Relaxed surfaces of Cu2ZnSiTe2Se2 (C2)

Miller indices refer to the conventional cell with roughly a = 8.1 Å, b = 11.4 Å, c = 5.7 Å, beta = 135.0°. A slab's termination, or an adsorbate's site, needn't be the most stable one. Unless it was free, the lattice is the bulk crystal's, which may come from another functional.

A (11-1) slab (6 Cu, 6 Se, 3 Si, 6 Te and 3 Zn atoms), relaxed in r2SCAN+rVV10 with the first 10 atoms held:
24
Lattice="5.7553 0 0 2.8512 6.3513 0 0 0 28.9222" pbc="T T F"
Cu 5.782 6.025 11.517
Se 4.275 4.221 12.268
Zn 5.808 2.398 12.904
Te 4.345 0.344 13.52
Si 2.931 4.755 14.105
Se 1.586 2.955 14.753
Cu 2.957 1.129 15.494
Te 4.42 5.423 16.019
Cu 5.835 3.408 16.654
Se 4.328 1.604 17.406
Se 1.301 0.353 7.265
Te 4.294 2.835 8.123
Zn 5.438 5.094 8.434
Si 5.777 0.994 8.967
Se 7.369 5.512 9.779
Cu 3.066 3.633 10.195
Te 1.517 1.717 10.898
Zn 2.933 6.124 17.997
Te 7.259 4.013 18.663
Si 3.047 2.082 19.293
Se 1.698 0.255 19.847
Cu 5.442 4.351 20.311
Cu 6.033 1.847 20.708
Te 3.95 2.778 21.562

A (110) slab (6 Cu, 6 Se, 3 Si, 6 Te and 3 Zn atoms), relaxed in r2SCAN+rVV10 with the first 10 atoms held:
24
Lattice="5.7663 0 0 -2.8567 6.3488 0 0 0 29.0844" pbc="T T F"
Te 1.495 5.991 11.694
Cu 0.079 1.62 12.26
Se -1.395 3.438 13.041
Cu 0.106 5.204 13.666
Te 1.573 0.912 14.192
Si 2.989 2.887 14.844
Se 1.607 4.669 15.461
Zn 0.106 0.2 16.211
Te 4.404 2.251 16.824
Cu 0.132 4.229 17.39
Se 3.896 1.053 7.765
Cu 2.742 6.002 8.219
Cu -0.198 2.173 8.95
Te -1.197 4.592 8.957
Si 2.933 0.309 9.722
Se 1.579 2.083 10.412
Zn 3.05 3.998 11.056
Se -1.34 6.043 18.139
Cu 3.023 1.441 18.821
Te 1.667 3.546 19.287
Si 3.063 5.561 20.018
Se 4.459 0.872 20.623
Zn -0.324 3.054 20.825
Te -1.46 4.962 22.052

A (130) slab (8 Cu, 8 Se, 4 Si, 8 Te and 4 Zn atoms), relaxed in r2SCAN+rVV10 with the first 12 atoms held:
32
Lattice="5.7663 0 0 -2.8038 10.3223 0 0 0 26.3147" pbc="T T F"
Cu 0.026 0.997 10.846
Te 1.495 9.321 11.338
Zn 2.962 7.236 11.825
Se 1.554 5.233 12.109
Si 2.936 3.38 12.459
Te 1.52 1.342 12.874
Cu 0.106 9.618 13.441
Se -1.395 7.775 13.776
Cu 0.079 5.81 14.001
Te 4.352 3.812 14.493
Zn 0.053 1.727 14.98
Se 1.607 10.046 15.264
Se 1.227 8.567 7.416
Te 1.297 4.397 7.617
Cu 2.274 6.607 8.346
Cu 2.493 9.931 8.765
Se 1.615 0.586 8.926
Zn 2.579 2.927 9.12
Si 0.017 8.943 9.275
Te -1.338 6.816 9.718
Cu 0.546 5.003 9.938
Se 4.395 3.09 10.689
Si 3.037 8.257 15.627
Te 1.668 6.13 15.994
Cu 3.184 4.107 16.77
Se 1.198 2.46 17.021
Cu 0.454 10.282 17.309
Zn -0.288 6.592 17.542
Te -1.542 8.803 17.777
Si 4.97 2.838 18.032
Se 4.34 4.881 18.764
Te 4.011 1.108 19.389

A (20-1) slab (6 Cu, 6 Se, 3 Si, 6 Te and 3 Zn atoms), relaxed in r2SCAN+rVV10 with the first 8 atoms held:
24
Lattice="6.9838 0 0 -2.1881 6.6322 0 0 0 24.5417" pbc="T T F"
Se 4.636 4.183 11.185
Zn 6.954 0.012 11.275
Cu 2.405 3.301 11.275
Se 2.266 0.907 11.365
Te 1.111 4.234 13.248
Si 3.311 0.117 13.302
Cu 5.674 3.458 13.302
Te 5.695 0.916 13.357
Se 2.371 0.78 6.914
Se 4.729 4.189 7.404
Zn 2.639 2.918 7.727
Cu -1.717 6.5 7.815
Cu 3.108 0.26 9.103
Te 5.643 0.901 9.197
Si 5.748 3.426 9.269
Te 1.125 4.297 9.287
Se 2.247 0.952 15.205
Zn 2.481 3.458 15.367
Se 4.74 4.378 15.385
Cu -0.174 0.599 15.63
Si -0.843 2.88 16.439
Cu 1.4 6.395 16.742
Te 1.102 4.036 17.541
Te 5.527 0.912 17.828

A (11-1) slab (12 Cu, 12 Se, 6 Si, 12 Te and 6 Zn atoms), relaxed in r2SCAN+rVV10 with the first 22 atoms held:
48
Lattice="5.7553 0 0 -0.053 12.7026 0 0 0 29.6734" pbc="T T F"
Te 1.516 1.689 11.632
Te 4.367 8.04 11.632
Cu 0.026 6.025 12.268
Cu 2.878 12.377 12.268
Se 4.275 4.221 13.019
Se 1.371 10.573 13.019
Zn 0.053 2.398 13.655
Zn 2.904 8.749 13.655
Te 4.345 0.344 14.271
Te 1.441 6.695 14.271
Si 2.931 4.755 14.856
Si 0.026 11.106 14.856
Se 1.586 2.955 15.505
Se 4.437 9.306 15.505
Cu 2.957 1.129 16.245
Cu 0.053 7.481 16.245
Te 4.42 5.423 16.77
Te 1.516 11.774 16.77
Cu 0.079 3.408 17.406
Cu 2.931 9.759 17.406
Se 4.328 1.604 18.157
Se 1.424 7.955 18.157
Se 1.278 0.318 8.024
Se 4.171 6.655 7.988
Te 1.682 9.302 8.727
Te 4.215 2.795 8.833
Zn 5.435 4.974 9.192
Cu 5.16 8.435 9.181
Zn 2.387 11.696 9.589
Si 0.006 1.025 9.714
Si 2.845 7.287 9.745
Se 1.591 5.457 10.503
Se 4.537 11.864 10.544
Cu 0.282 9.983 10.906
Cu 3.095 3.6 10.988
Zn 2.897 6.098 18.811
Zn 0.094 12.6 18.865
Te 1.508 4.015 19.417
Te 4.386 10.431 19.356
Si 0.106 8.47 20.033
Si 3.063 2.087 20.129
Se 4.509 6.673 20.594
Se 1.61 0.374 20.697
Cu 2.468 10.929 20.917
Cu 5.378 4.458 20.988
Cu 3.369 8.653 21.195
Te 4.221 2.638 22.184
Te 1.146 9.148 22.198

A (110) slab (12 Cu, 12 Se, 6 Si, 12 Te and 6 Zn atoms), relaxed in r2SCAN+rVV10 with the first 22 atoms held:
48
Lattice="6.9619 0 0 -2.2296 10.517 0 0 0 29.6501" pbc="T T F"
Te 0.254 1.437 11.694
Te 2.621 6.695 11.694
Cu 3.811 4.521 12.26
Cu -0.784 9.78 12.26
Se -0.888 5.12 13.041
Se 1.478 10.378 13.041
Cu 0.106 3.027 13.666
Cu 2.473 8.285 13.666
Te 2.552 3.449 14.192
Te 4.919 8.708 14.192
Si 3.772 1.348 14.844
Si -0.824 6.607 14.844
Se 5.964 1.878 15.461
Se 1.369 7.136 15.461
Zn 2.505 5.08 16.211
Zn -2.091 10.339 16.211
Te 2.612 0.318 16.824
Te 4.978 5.577 16.824
Cu 6.168 3.403 17.39
Cu 1.573 8.661 17.39
Se 1.469 4.001 18.171
Se 3.835 9.26 18.171
Se 4.123 6.51 7.849
Se 1.55 1.007 7.923
Cu 2.141 5.533 8.282
Te 2.669 9.827 8.839
Te 0.116 4.377 8.949
Cu 4.463 4.525 9.024
Cu 0.196 9.735 9.148
Si 1.47 2.326 9.658
Si 3.842 7.803 9.728
Se 3.612 2.933 10.457
Se -0.93 8.196 10.468
Zn 4.802 0.82 10.93
Zn 0.193 6.076 10.957
Cu 2.416 1.889 18.817
Cu 4.873 7.152 18.784
Te 4.904 2.263 19.292
Te 0.368 7.556 19.337
Si 6.211 0.198 20.043
Si 1.569 5.401 20.028
Se 3.75 5.942 20.637
Cu 3.828 8.322 20.645
Se 1.338 0.868 20.703
Zn 5.436 4.17 20.864
Zn 0.643 9.557 20.888
Te 0.595 4.588 22.149
Te 2.827 9.954 22.216

A (12-1) slab (12 Cu, 12 Se, 6 Si, 12 Te and 6 Zn atoms), relaxed in r2SCAN+rVV10 with the first 16 atoms held:
48
Lattice="5.7553 0 0 -0.106 16.1586 0 0 0 24.5519" pbc="T T F"
Cu 0.026 3.708 11.169
Te 4.367 5.82 11.207
Se 4.384 9.905 11.242
Si -0.026 11.817 11.199
Se 4.275 1.759 11.308
Te 4.239 13.843 11.262
Zn -0.053 15.986 11.331
Cu 0 7.938 11.364
Si 2.931 1.68 13.219
Cu 2.878 9.729 13.188
Te 1.463 11.842 13.226
Te 1.441 3.706 13.282
Se 1.371 7.78 13.327
Se 1.48 15.926 13.262
Zn 2.904 5.849 13.351
Cu 2.851 13.96 13.383
Te 4.359 1.968 6.696
Te 4.222 10.123 6.792
Se 4.018 14.141 7.153
Se 4.133 5.844 7.337
Cu 5.142 7.998 7.706
Cu 5.156 12.209 7.85
Zn 5.471 3.934 7.953
Si 4.732 16.088 8.061
Cu 3.251 1.635 9.039
Zn 3.119 9.953 9.073
Te 1.281 15.969 9.12
Si 2.821 5.797 9.212
Te 1.412 7.887 9.226
Cu 2.744 13.736 9.161
Se 1.671 3.728 9.297
Se 1.264 11.83 9.289
Te 4.486 1.657 15.232
Se 4.48 5.742 15.255
Si 0.062 7.66 15.298
Te 4.243 9.654 15.292
Zn 5.665 11.753 15.329
Se 4.362 13.906 15.274
Cu 0.355 15.629 15.407
Cu 0.225 3.783 15.544
Si 2.245 14.017 16.168
Cu 2.603 5.69 16.692
Zn 2.443 1.976 16.801
Cu 2.248 9.933 16.779
Se 1.464 12.099 17.169
Te 1.259 7.735 17.466
Se 1.412 3.886 17.575
Te 1.481 15.835 17.711

A (001) slab (6 Cu, 6 Se, 3 Si, 6 Te and 3 Zn atoms), relaxed in r2SCAN+rVV10 with the first 8 atoms held:
24
Lattice="6.9619 0 0 -2.2387 6.5921 0 0 0 24.5163" pbc="T T F"
Si 3.308 0.129 11.247
Cu 5.635 3.45 11.247
Se -1.123 5.908 11.222
Se 3.372 2.466 11.272
Zn 6.941 0.024 13.293
Te -0.068 2.62 13.294
Cu 2.378 3.294 13.293
Te 2.23 5.827 13.292
Se -1.143 5.835 6.885
Se 3.417 2.836 7.126
Cu 2.932 0.552 7.677
Si 5.228 3.956 8.038
Cu 4.76 6.136 9.029
Te -0.229 2.293 9.172
Zn 2.182 3.179 9.232
Te 2.213 5.807 9.195
Se 3.494 2.552 15.271
Se -1.159 5.759 15.306
Si 5.654 3.421 15.358
Cu 3.504 0.01 15.561
Cu 6.4 0.122 16.673
Zn 2.064 3.821 16.749
Te -0.169 2.555 17.396
Te 2.108 6.046 17.877

A (21-1) slab (12 Cu, 12 Se, 6 Si, 12 Te and 6 Zn atoms), relaxed in r2SCAN+rVV10 with the first 19 atoms held:
48
Lattice="8.1844 0 0 4.0845 12.0229 0 0 0 25.3695" pbc="T T F"
Se 10.206 11.854 10.605
Cu 10.234 7.065 10.947
Si 6.142 7.105 10.962
Te 8.187 8.502 11.404
Te 4.097 8.465 11.507
Zn 4.1 3.931 11.978
Cu 8.192 3.974 11.993
Se 6.171 5.219 12.344
Se 2.029 5.159 12.514
Cu 2.058 0.37 12.856
Si 6.15 0.41 12.87
Te 8.195 1.807 13.313
Te 4.105 1.77 13.415
Cu 4.1 9.302 13.902
Zn 8.192 9.259 13.887
Se 10.263 10.547 14.252
Se 6.121 10.486 14.422
Si 2.058 5.737 14.779
Cu 6.15 5.697 14.764
Te 7.764 10.242 7.157
Te 3.679 10.217 7.525
Cu 5.793 8.898 7.952
Si 9.69 9.183 8.265
Se 10.008 6.866 8.354
Si 2.09 1.522 8.683
Se 5.957 6.642 8.715
Zn 8.116 5.484 8.793
Cu 3.725 5.78 9.199
Te 3.949 3.278 9.386
Te 8.259 3.088 9.531
Cu 6.044 1.994 9.715
Cu 8.246 10.485 9.715
Zn 4.253 10.702 10.064
Se 6.327 11.89 10.497
Te 4.105 7.139 15.291
Te 8.183 7.091 15.375
Zn 8.102 2.718 15.83
Cu 4.335 2.808 15.764
Se 2.13 3.897 16.085
Se 6.204 4.016 16.437
Si 6.226 11.328 16.615
Cu 10.24 11.183 16.712
Te 4.181 0.691 17.239
Te 8.265 0.563 17.335
Cu 8.395 8.685 17.281
Zn 4.007 8.753 17.344
Se 6.257 9.496 17.986
Se 10.243 9.496 18.368

A (21-1) slab (12 Cu, 12 Se, 6 Si, 12 Te and 6 Zn atoms), relaxed in r2SCAN+rVV10 with the first 19 atoms held:
48
Lattice="8.1844 0 0 4.0845 12.0229 0 0 0 25.3695" pbc="T T F"
Se 10.206 11.854 10.605
Cu 10.234 7.065 10.947
Si 6.142 7.105 10.962
Te 8.187 8.502 11.404
Te 4.097 8.465 11.507
Zn 4.1 3.931 11.978
Cu 8.192 3.974 11.993
Se 6.171 5.219 12.344
Se 2.029 5.159 12.514
Cu 2.058 0.37 12.856
Si 6.15 0.41 12.87
Te 8.195 1.807 13.313
Te 4.105 1.77 13.415
Cu 4.1 9.302 13.902
Zn 8.192 9.259 13.887
Se 10.263 10.547 14.252
Se 6.121 10.486 14.422
Si 2.058 5.737 14.779
Cu 6.15 5.697 14.764
Te 7.771 10.229 7.154
Te 3.688 10.216 7.524
Cu 5.798 8.89 7.95
Se 10.024 6.866 8.348
Si 9.7 9.186 8.273
Si 2.095 1.528 8.694
Se 5.969 6.637 8.713
Zn 8.134 5.494 8.809
Cu 3.74 5.772 9.179
Te 3.958 3.274 9.39
Te 8.266 3.091 9.531
Cu 6.055 1.996 9.719
Cu 8.247 10.483 9.714
Zn 4.253 10.703 10.066
Se 6.332 11.893 10.498
Te 4.106 7.133 15.282
Te 8.18 7.09 15.364
Zn 8.092 2.703 15.837
Cu 4.256 2.757 15.795
Se 2.105 3.898 16.091
Se 6.162 3.974 16.371
Si 6.2 11.302 16.634
Cu 10.227 11.15 16.712
Te 8.24 0.549 17.334
Te 4.143 0.648 17.264
Zn 3.974 8.715 17.344
Cu 8.341 8.662 17.296
Se 6.208 9.459 17.991
Se 10.209 9.449 18.358

A (041) slab (10 Cu, 10 Se, 5 Si, 10 Te and 5 Zn atoms), relaxed in r2SCAN+rVV10 with the first 12 atoms held:
40
Lattice="8.1096 0 0 -4.0392 9.9504 0 0 0 25.8958" pbc="T T F"
Si -2.023 6.388 11.744
Cu 2.031 6.364 11.709
Te -2.074 8.903 11.785
Te 2.09 8.905 11.784
Se 0.086 2.258 13.009
Se 3.961 2.298 12.98
Zn 0.008 9.786 13.059
Cu 4.063 9.811 13.097
Cu 6.078 2.998 14.036
Si 2.023 3.023 14.071
Te -1.973 5.539 14.111
Te 1.973 5.537 14.112
Te 2.009 4.893 7.548
Se 0.226 8.882 8.25
Se 3.979 8.904 8.318
Cu 0.715 6.636 8.782
Zn 3.39 6.647 8.852
Te 2.095 2.53 9.178
Te 6.044 2.268 9.301
Cu -1.902 9.411 9.27
Si 2.051 9.718 9.364
Zn 0.023 3.042 10.631
Cu 4.035 3.009 10.697
Se -0.132 5.56 10.723
Se 4.186 5.461 10.832
Se 0.32 8.855 15.329
Se 4.072 8.907 15.315
Zn 4.025 6.446 15.368
Cu -0.053 6.406 15.566
Te 6.075 2.158 16.431
Cu -1.864 9.068 16.394
Te 2.129 2.037 16.463
Si 2.195 9.561 16.582
Zn 0.055 3.412 17.03
Cu 4.066 3.485 17.006
Si -1.674 7.037 17.47
Se 4.462 5.654 17.687
Se 0.222 5.636 17.872
Cu 2.378 6.75 17.972
Te 2.098 9.029 18.932

A (111) slab (10 Cu, 10 Se, 5 Si, 10 Te and 5 Zn atoms), relaxed in r2SCAN+rVV10 with the first 14 atoms held:
40
Lattice="6.9619 0 0 0.1274 10.7074 0 0 0 26.4636" pbc="T T F"
Te 4.469 0.856 11.2
Si 5.674 5.517 11.488
Se 3.482 4.756 11.775
Cu 4.744 9.224 12.169
Te 2.298 8.601 12.428
Cu 3.278 2.494 12.738
Se 1.015 1.594 13.137
Zn 2.346 6.202 13.418
Te 6.835 5.472 13.719
Si 1.078 10.132 14.007
Se 5.848 9.372 14.295
Cu 6.983 3.132 14.688
Te 4.537 2.509 14.947
Cu 5.644 7.109 15.257
Te 4.485 10.088 7.245
Se 2.939 2.937 7.909
Cu 6.665 10.681 8.061
Te 2.116 6.842 8.189
Cu 4.868 3.743 8.751
Si 3.301 0.947 8.925
Zn 4.189 8.007 8.873
Se 1.239 0.029 9.55
Cu 2.605 4.755 9.525
Te 6.988 4.067 9.902
Cu 1.255 8.279 10.081
Se 5.819 7.691 10.654
Zn 6.919 1.642 10.894
Se 3.392 6.116 15.676
Zn 4.642 0.16 15.914
Te 2.298 10.064 16.226
Si 3.323 3.958 16.625
Se 1.087 3.199 16.855
Cu 0.511 0.908 17.283
Cu 2.951 7.823 17.321
Te 0.165 7.183 17.469
Zn 6.45 4.746 17.836
Se 5.468 0.12 18.229
Si 5.236 8.577 18.313
Te 4.332 3.822 18.864
Se 3.636 7.868 19.577

A (13-1) slab (8 Cu, 8 Se, 4 Si, 8 Te and 4 Zn atoms), relaxed in r2SCAN+rVV10 with the first 12 atoms held:
32
Lattice="5.7553 0 0 2.7982 10.3361 0 0 0 26.4307" pbc="T T F"
Se 4.222 4.98 11.128
Cu 5.729 6.919 11.372
Te 4.314 8.983 11.822
Cu 2.904 0.694 12.39
Se 1.533 2.646 12.655
Si 2.878 4.53 12.987
Te 7.143 6.505 13.444
Zn 2.851 8.593 13.93
Se 4.275 0.155 14.285
Cu 5.782 2.094 14.529
Te 4.367 4.158 14.979
Cu 5.755 6.205 15.547
Te 4.971 5.129 7.23
Se 4.045 9.527 7.945
Zn 5.259 7.44 8.338
Te 1.422 3.696 8.551
Cu 2.233 1.241 8.687
Cu 3.201 5.534 9.022
Se 7.364 7.334 9.564
Si 2.759 9.329 9.843
Te 4.264 1.074 10.218
Zn 5.866 3.168 10.734
Se 4.474 8.246 15.702
Si 5.87 10.03 16.248
Te 1.446 1.615 16.606
Zn 2.754 3.746 17.089
Se 7.209 5.817 17.427
Cu 3.275 7.426 17.646
Cu 5.175 1.578 18.125
Si 4.972 5.851 18.127
Te 7.18 9.512 18.292
Se 4.428 3.704 18.845

A (21-1) slab (12 Cu, 12 Se, 6 Si, 12 Te and 6 Zn atoms), relaxed in r2SCAN+rVV10 with the first 19 atoms held:
48
Lattice="8.1844 0 0 4.0845 12.0229 0 0 0 25.2402" pbc="T T F"
Te 4.097 8.465 10.476
Zn 4.1 3.931 10.947
Cu 8.192 3.974 10.963
Se 6.171 5.219 11.313
Se 2.029 5.159 11.483
Cu 2.058 0.37 11.825
Si 6.15 0.41 11.839
Te 8.195 1.807 12.282
Te 4.105 1.77 12.384
Cu 4.1 9.302 12.871
Zn 8.192 9.259 12.856
Se 10.263 10.547 13.221
Se 6.121 10.486 13.391
Si 2.058 5.737 13.748
Cu 6.15 5.697 13.733
Te 4.103 7.134 14.19
Te 8.197 7.097 14.293
Cu 4.108 2.606 14.78
Zn 8.2 2.564 14.764
Se 10.266 6.937 7.331
Si 2.094 1.717 7.637
Zn 8.385 5.65 7.737
Cu 3.921 5.667 7.843
Se 6.127 6.643 7.761
Te 4.074 3.236 8.391
Te 8.31 3.198 8.482
Cu 6.177 1.976 8.664
Se 2.15 0.03 9.408
Cu 8.125 10.744 9.547
Zn 4.265 10.796 9.518
Se 10.237 11.838 9.572
Cu 10.316 6.903 9.708
Si 6.176 7.123 9.96
Te 8.293 8.433 10.38
Se 2.096 3.855 15.064
Se 6.128 3.825 15.247
Si 6.174 11.133 15.657
Cu 10.213 11.077 15.653
Te 4.072 0.513 16.31
Te 8.223 0.455 16.34
Cu 8.149 7.931 16.727
Zn 3.956 8.14 16.653
Se 6.13 9.261 16.983
Cu 2.096 5.089 17.067
Si 6.227 5.09 17.143
Se 10.087 9.23 17.083
Te 4.175 5.874 18.224
Te 8.233 5.807 18.297

A (120) slab (12 Cu, 12 Se, 6 Si, 12 Te and 6 Zn atoms), relaxed in r2SCAN+rVV10 with the first 16 atoms held:
48
Lattice="5.7663 0 0 0.1058 16.1429 0 0 0 24.5423" pbc="T T F"
Te 1.573 4.295 11.204
Si 2.989 6.374 11.196
Se 1.607 8.26 11.214
Cu 3.042 14.475 11.165
Se 1.462 0.304 11.328
Zn 3.015 10.28 11.327
Te 1.548 12.42 11.257
Cu 2.962 2.177 11.36
Si 0.079 0.354 13.213
Se 4.463 2.24 13.232
Cu 0.132 8.456 13.183
Te 4.536 14.418 13.222
Zn 0.106 4.261 13.345
Te 4.404 6.401 13.275
Se 4.424 10.428 13.346
Cu 0.159 12.3 13.377
Te 1.349 8.239 6.629
Te 1.501 0.234 6.973
Se 1.491 4.243 7.199
Se 1.344 12.402 7.283
Si 2.502 2.345 7.751
Zn 2.573 6.435 7.805
Cu 2.348 10.261 7.753
Cu 2.61 14.275 7.93
Cu 0.63 8.442 9.029
Cu 5.775 4.469 9.196
Te 4.494 10.243 9.152
Si 0.108 12.364 9.161
Se 4.525 14.291 9.249
Zn 0.135 0.05 9.255
Te 4.425 2.29 9.266
Se 4.41 6.464 9.363
Te 1.704 8.295 15.201
Si 3.027 10.5 15.245
Se 1.721 12.406 15.201
Te 1.536 0.487 15.285
Cu 3.278 2.584 15.377
Se 1.284 4.364 15.444
Cu 3.171 6.023 15.507
Zn 3.223 14.46 15.528
Si 4.92 4.353 16.431
Cu 5.626 12.584 16.626
Zn 5.42 8.289 16.734
Cu 5.277 0.34 16.789
Te 4.315 10.516 17.397
Se 4.514 14.439 17.493
Se 4.38 6.276 17.58
Te 4.19 2.389 17.757

A (31-2) slab (10 Cu, 10 Se, 5 Si, 10 Te and 5 Zn atoms), relaxed in r2SCAN+rVV10 with the first 14 atoms held:
40
Lattice="6.9838 0 0 0.2053 10.737 0 0 0 26.4589" pbc="T T F"
Cu 3.28 0.903 11.129
Se 4.636 5.371 11.399
Cu 2.405 4.588 11.815
Te 3.507 9.307 12.139
Si 1.122 8.546 12.39
Se 2.266 2.405 12.803
Zn 6.954 1.542 13.057
Te 1.111 6.197 13.29
Cu 5.674 5.499 13.633
Se 7.029 9.967 13.903
Cu 4.798 9.184 14.32
Te 5.695 3.166 14.644
Si 3.311 2.405 14.895
Se 4.66 7.001 15.307
Te 5.639 0.244 6.632
Se 4.651 4.028 7.875
Te 3.721 7.715 8.031
Si 4.136 10.179 8.086
Zn 2.752 2.904 8.699
Se 2.135 0.622 8.937
Cu 6.519 10.577 9.037
Cu 1.585 7.214 9.208
Te 1.116 4.735 9.501
Si 5.692 4.002 9.851
Se 6.983 8.552 10.321
Zn 4.647 7.609 10.492
Te 5.726 1.642 10.772
Zn 2.404 6.105 15.574
Te 3.257 0.068 15.835
Cu 0.928 10.288 16.194
Se 2.085 3.761 16.294
Te 1.022 7.819 16.968
Cu 6.423 3.027 17.074
Cu 4.049 3.961 17.429
Si 5.671 6.942 17.462
Zn 5.349 10.579 17.583
Se 0.102 0.974 17.983
Cu 2.801 8.051 18.549
Te 5.867 4.829 18.782
Se 4.947 8.558 18.945

A (011) slab (12 Cu, 12 Se, 6 Si, 12 Te and 6 Zn atoms), relaxed in r2SCAN+rVV10 with the first 20 atoms held:
48
Lattice="8.1096 0 0 -4.047 12.0355 0 0 0 25.3896" pbc="T T F"
Zn 0 5.293 10.547
Cu 4.055 5.336 10.563
Se -0.094 0.54 10.978
Se 4.141 0.523 11.025
Cu 2.023 1.723 11.432
Si 6.078 1.763 11.447
Te -1.973 9.158 11.944
Te 1.973 9.157 11.946
Zn 4.055 10.615 12.472
Cu 0 10.658 12.487
Se 0.086 5.845 12.949
Se 3.961 5.862 12.903
Cu -2.031 7.045 13.356
Si 2.023 7.085 13.371
Te 1.965 2.444 13.87
Te 6.129 2.444 13.868
Cu -0.008 3.944 14.411
Zn 4.047 3.902 14.396
Se -0.094 11.184 14.827
Se 4.141 11.168 14.873
Se 0.106 1.695 7.032
Se 3.922 1.649 7.128
Te 2.206 10.344 7.85
Cu 6.107 2.315 7.986
Si 1.99 2.438 7.956
Te -2.027 10.367 8.004
Cu 4.082 11.87 8.643
Zn 0.182 11.66 8.708
Se 4.189 7.146 9.026
Se -0.083 7.201 9.046
Si -2.04 8.356 9.524
Cu 2.105 8.386 9.464
Te 2.089 3.832 9.998
Te 6.025 3.824 10.011
Si 2.019 0.342 15.326
Cu 6.07 0.488 15.561
Zn -0.195 8.997 15.709
Cu 4.121 9.044 15.732
Te -2.137 7.449 15.93
Te 2.025 7.697 15.861
Cu 1.936 5.296 16.675
Se -0.196 4.327 16.783
Se 4.086 4.322 16.797
Cu 4.282 2.077 17.419
Zn -0.285 2.047 17.489
Te 2.054 0.834 17.765
Si 6.012 5.523 17.767
Te 6.001 0.436 18.096
